Relaxed structures from a DFT study of CH2C(O)CHCC adsorbed on Sc/Si-terminated ScSi(010) (axes c < a < b)

They can include metastable forms and reference structures, such as a clean host or a free molecule. Learned potentials proposed many of the starting structures, and made any amorphous part.

A slab (C5H3OSc32Si32), relaxed in rev-vdW-DF2 with the first 32 atoms held:
73
Lattice="10.8048 0 0 -0.896 10.7675 0 0 0 25" pbc="T T F"
Sc 0.619 0.673 6
Sc 6.022 0.673 6
Sc 3.096 3.365 6
Sc 8.499 3.365 6
Sc 0.171 6.057 6
Sc 5.574 6.057 6
Sc 2.648 8.749 6
Sc 8.051 8.749 6
Si 3.321 0.673 6.562
Si 8.723 0.673 6.562
Si 0.395 3.365 6.562
Si 5.798 3.365 6.562
Si 2.873 6.057 6.562
Si 8.275 6.057 6.562
Si -0.053 8.749 6.562
Si 5.35 8.749 6.562
Si 4.559 2.019 8.182
Si 9.961 2.019 8.182
Si 1.634 4.711 8.182
Si 7.036 4.711 8.182
Si 4.111 7.403 8.182
Si 9.514 7.403 8.182
Si 1.186 10.095 8.182
Si 6.588 10.095 8.182
Sc 1.858 2.019 8.744
Sc 7.26 2.019 8.744
Sc 4.335 4.711 8.744
Sc 9.738 4.711 8.744
Sc 1.41 7.403 8.744
Sc 6.812 7.403 8.744
Sc 3.887 10.095 8.744
Sc 9.289 10.095 8.744
Sc 9.943 2.071 10.904
Sc 7.048 4.674 10.947
Sc 9.549 7.371 10.95
Sc 1.224 10.095 10.926
Sc 6.567 10.102 10.929
Sc 4.574 2.005 10.955
Sc 1.62 4.739 10.96
Sc 4.088 7.412 10.956
Si 1.883 2.064 11.434
Si 6.775 7.355 11.441
Si 9.287 10.121 11.383
Si 4.33 4.703 11.491
Si 7.264 2.013 11.552
Si 9.743 4.713 11.595
Si 1.406 7.416 11.571
Si 3.897 10.098 11.565
Si 0.575 0.734 12.822
Si 8.108 8.694 12.829
Si 3.093 3.339 13.148
Si 5.978 0.677 13.197
Si 8.5 3.357 13.218
Si 5.578 6.052 13.162
Si 2.711 8.737 13.178
Si 0.18 6.067 13.253
Sc 5.785 3.366 13.608
Sc 2.895 6.038 13.615
Sc 8.255 6.134 13.644
Sc 8.756 0.528 13.7
Sc 3.074 0.611 13.799
Sc 0.422 3.227 13.807
Sc 5.626 8.786 13.753
Sc -0.024 8.965 13.834
C 7.628 9.125 14.665
C 8.923 9.563 15.048
O 0.703 10.626 15.291
C 10.067 0.028 15.731
C 0.579 0.62 15.734
C 0.798 1.992 16.002
H 9.287 0.54 16.328
H 1.816 2.287 16.28
H 0.006 2.506 16.565

A slab (C5H3OSc32Si32), relaxed in rev-vdW-DF2 with the first 32 atoms held:
73
Lattice="10.8048 0 0 -0.896 10.7675 0 0 0 25" pbc="T T F"
Sc 0.619 0.673 6
Sc 6.022 0.673 6
Sc 3.096 3.365 6
Sc 8.499 3.365 6
Sc 0.171 6.057 6
Sc 5.574 6.057 6
Sc 2.648 8.749 6
Sc 8.051 8.749 6
Si 3.321 0.673 6.562
Si 8.723 0.673 6.562
Si 0.395 3.365 6.562
Si 5.798 3.365 6.562
Si 2.873 6.057 6.562
Si 8.275 6.057 6.562
Si -0.053 8.749 6.562
Si 5.35 8.749 6.562
Si 4.559 2.019 8.182
Si 9.961 2.019 8.182
Si 1.634 4.711 8.182
Si 7.036 4.711 8.182
Si 4.111 7.403 8.182
Si 9.514 7.403 8.182
Si 1.186 10.095 8.182
Si 6.588 10.095 8.182
Sc 1.858 2.019 8.744
Sc 7.26 2.019 8.744
Sc 4.335 4.711 8.744
Sc 9.738 4.711 8.744
Sc 1.41 7.403 8.744
Sc 6.812 7.403 8.744
Sc 3.887 10.095 8.744
Sc 9.289 10.095 8.744
Sc 9.966 2.007 10.931
Sc 1.63 4.708 10.942
Sc 7.037 4.711 10.93
Sc 4.103 7.423 10.918
Sc 1.192 10.085 10.933
Sc 4.572 2.032 10.955
Sc 9.521 7.389 10.95
Sc 6.585 10.103 10.955
Si 1.872 2.022 11.501
Si 7.252 2.018 11.517
Si 4.313 4.708 11.476
Si 9.746 4.708 11.511
Si 1.412 7.387 11.528
Si 6.831 7.43 11.464
Si 3.897 10.109 11.527
Si 9.287 10.076 11.507
Si 5.553 6.103 12.915
Si 8.532 3.321 13.092
Si 3.114 3.378 13.15
Si 2.631 8.772 13.104
Si 0.628 0.659 13.162
Si 6.025 0.705 13.204
Si 0.172 6.037 13.176
Si 8.039 8.715 13.165
Sc 3.316 0.685 13.595
Sc 8.74 0.653 13.597
Sc 0.409 3.346 13.589
Sc -0.055 8.736 13.603
Sc 5.873 3.582 13.803
Sc 8.191 5.943 13.764
Sc 2.942 6.092 13.841
Sc 5.287 8.657 13.836
C 7.017 5.026 15.43
O 4.758 7.798 15.557
C 5.837 5.157 15.848
C 3.976 6.806 15.988
C 4.495 5.461 16.071
C 2.592 7.016 16.123
H 2.228 8.039 16.195
H 3.853 4.729 16.57
H 1.997 6.242 16.616

A slab (C5H3OSc32Si32), relaxed in rev-vdW-DF2 with the first 32 atoms held:
73
Lattice="10.8048 0 0 -0.896 10.7675 0 0 0 25" pbc="T T F"
Sc 0.619 0.673 6
Sc 6.022 0.673 6
Sc 3.096 3.365 6
Sc 8.499 3.365 6
Sc 0.171 6.057 6
Sc 5.574 6.057 6
Sc 2.648 8.749 6
Sc 8.051 8.749 6
Si 3.321 0.673 6.562
Si 8.723 0.673 6.562
Si 0.395 3.365 6.562
Si 5.798 3.365 6.562
Si 2.873 6.057 6.562
Si 8.275 6.057 6.562
Si -0.053 8.749 6.562
Si 5.35 8.749 6.562
Si 4.559 2.019 8.182
Si 9.961 2.019 8.182
Si 1.634 4.711 8.182
Si 7.036 4.711 8.182
Si 4.111 7.403 8.182
Si 9.514 7.403 8.182
Si 1.186 10.095 8.182
Si 6.588 10.095 8.182
Sc 1.858 2.019 8.744
Sc 7.26 2.019 8.744
Sc 4.335 4.711 8.744
Sc 9.738 4.711 8.744
Sc 1.41 7.403 8.744
Sc 6.812 7.403 8.744
Sc 3.887 10.095 8.744
Sc 9.289 10.095 8.744
Sc 7.033 4.711 10.939
Sc 4.108 7.384 10.925
Sc 9.484 7.418 10.912
Sc 1.182 10.11 10.938
Sc 6.596 10.096 10.935
Sc 4.566 2.015 10.952
Sc 9.992 2.031 10.967
Sc 1.641 4.697 10.954
Si 1.394 7.403 11.441
Si 7.281 2.022 11.506
Si 4.336 4.699 11.529
Si 9.734 4.712 11.475
Si 6.796 7.404 11.508
Si 3.892 10.097 11.477
Si 9.295 10.117 11.53
Si 1.877 2.016 11.562
Si 0.121 6.098 13.001
Si 2.656 8.709 12.979
Si 0.634 0.721 13.193
Si 6.028 0.656 13.153
Si 3.151 3.308 13.154
Si 8.554 3.381 13.177
Si 5.567 6.047 13.17
Si 8.02 8.763 13.156
Sc 8.724 0.686 13.605
Sc 5.841 3.352 13.598
Sc 8.283 6.073 13.587
Sc 5.301 8.733 13.604
Sc -0.059 8.746 13.723
Sc 3.356 0.479 13.844
Sc 2.795 6.056 13.763
Sc 0.528 3.591 13.883
C 1.411 5.073 15.416
O 0.58 8.596 15.587
C 1.919 6.127 15.907
C 1.854 8.638 15.932
C 2.468 9.922 16.044
C 2.55 7.371 16.074
H 1.774 10.699 16.404
H 3.45 9.958 16.53
H 3.518 7.407 16.588

A slab (C5H3OSc32Si32), relaxed in rev-vdW-DF2 with the first 32 atoms held:
73
Lattice="10.8048 0 0 -0.896 10.7675 0 0 0 25" pbc="T T F"
Sc 0.619 0.673 6
Sc 6.022 0.673 6
Sc 3.096 3.365 6
Sc 8.499 3.365 6
Sc 0.171 6.057 6
Sc 5.574 6.057 6
Sc 2.648 8.749 6
Sc 8.051 8.749 6
Si 3.321 0.673 6.562
Si 8.723 0.673 6.562
Si 0.395 3.365 6.562
Si 5.798 3.365 6.562
Si 2.873 6.057 6.562
Si 8.275 6.057 6.562
Si -0.053 8.749 6.562
Si 5.35 8.749 6.562
Si 4.559 2.019 8.182
Si 9.961 2.019 8.182
Si 1.634 4.711 8.182
Si 7.036 4.711 8.182
Si 4.111 7.403 8.182
Si 9.514 7.403 8.182
Si 1.186 10.095 8.182
Si 6.588 10.095 8.182
Sc 1.858 2.019 8.744
Sc 7.26 2.019 8.744
Sc 4.335 4.711 8.744
Sc 9.738 4.711 8.744
Sc 1.41 7.403 8.744
Sc 6.812 7.403 8.744
Sc 3.887 10.095 8.744
Sc 9.289 10.095 8.744
Sc 4.553 2.03 10.922
Sc 9.992 2.014 10.942
Sc 1.655 4.671 10.949
Sc 7.028 4.75 10.94
Sc 4.114 7.378 10.95
Sc 9.486 7.416 10.942
Sc 1.163 10.075 10.938
Sc 6.595 10.101 10.93
Si 7.285 2.059 11.43
Si 1.877 1.991 11.549
Si 9.745 4.718 11.454
Si 1.402 7.373 11.46
Si 3.866 10.074 11.48
Si 9.275 10.099 11.543
Si 4.351 4.696 11.576
Si 6.785 7.425 11.558
Si 6.039 0.733 12.892
Si 8.516 3.397 13.033
Si 0.168 6.03 13.146
Si 2.619 8.678 13.084
Si 0.627 0.65 13.179
Si 3.114 3.321 13.213
Si 5.567 6.086 13.231
Si 8.021 8.764 13.188
Sc 0.353 3.337 13.617
Sc 2.849 6.042 13.604
Sc 8.289 6.047 13.587
Sc -0.052 8.714 13.583
Sc 3.399 0.552 13.753
Sc 8.662 0.712 13.769
Sc 5.271 8.985 13.827
Sc 5.899 3.247 13.861
C 3.731 10.406 15.364
O 6.603 2.461 15.582
C 4.921 10.481 15.777
C 7.147 0.122 15.924
C 7.506 1.534 15.88
C 8.875 1.855 15.983
H 9.148 2.905 16.104
H 6.97 10.241 16.435
H 9.533 1.123 16.462

A slab (C5H3OSc32Si32), relaxed in rev-vdW-DF2 with the first 32 atoms held:
73
Lattice="10.8048 0 0 -0.896 10.7675 0 0 0 25" pbc="T T F"
Sc 0.619 0.673 6
Sc 6.022 0.673 6
Sc 3.096 3.365 6
Sc 8.499 3.365 6
Sc 0.171 6.057 6
Sc 5.574 6.057 6
Sc 2.648 8.749 6
Sc 8.051 8.749 6
Si 3.321 0.673 6.562
Si 8.723 0.673 6.562
Si 0.395 3.365 6.562
Si 5.798 3.365 6.562
Si 2.873 6.057 6.562
Si 8.275 6.057 6.562
Si -0.053 8.749 6.562
Si 5.35 8.749 6.562
Si 4.559 2.019 8.182
Si 9.961 2.019 8.182
Si 1.634 4.711 8.182
Si 7.036 4.711 8.182
Si 4.111 7.403 8.182
Si 9.514 7.403 8.182
Si 1.186 10.095 8.182
Si 6.588 10.095 8.182
Sc 1.858 2.019 8.744
Sc 7.26 2.019 8.744
Sc 4.335 4.711 8.744
Sc 9.738 4.711 8.744
Sc 1.41 7.403 8.744
Sc 6.812 7.403 8.744
Sc 3.887 10.095 8.744
Sc 9.289 10.095 8.744
Sc 9.968 1.987 10.922
Sc 1.657 4.693 10.94
Sc 6.985 4.724 10.901
Sc 9.491 7.438 10.944
Sc 1.189 10.117 10.949
Sc 4.539 2.02 10.962
Sc 4.141 7.377 10.969
Sc 6.609 10.079 10.965
Si 7.223 1.99 11.437
Si 9.722 4.698 11.377
Si 1.472 7.446 11.443
Si 1.854 2.027 11.541
Si 3.908 10.086 11.507
Si 4.325 4.702 11.593
Si 6.818 7.393 11.564
Si 9.288 10.096 11.55
Si 8.451 3.409 12.831
Si 0.163 6.078 12.827
Si 0.653 0.644 13.155
Si 6.068 0.67 13.16
Si 3.093 3.339 13.215
Si 5.562 6.043 13.231
Si 2.67 8.728 13.182
Si 8.062 8.776 13.243
Sc 3.352 0.65 13.603
Sc -0.021 8.709 13.603
Sc 5.357 8.754 13.621
Sc 2.654 5.999 13.727
Sc 8.334 5.957 13.668
Sc 8.799 0.904 13.772
Sc 0.239 3.346 13.762
Sc 5.944 3.339 13.781
C 0.559 5.626 14.709
O 9.427 2.489 15.276
C 10.256 5.16 15.253
C 8.563 3.404 15.732
C 9.04 4.788 15.806
C 7.227 3.078 16.03
H 6.997 2.031 16.249
H 8.513 5.458 16.504
H 6.657 3.816 16.608
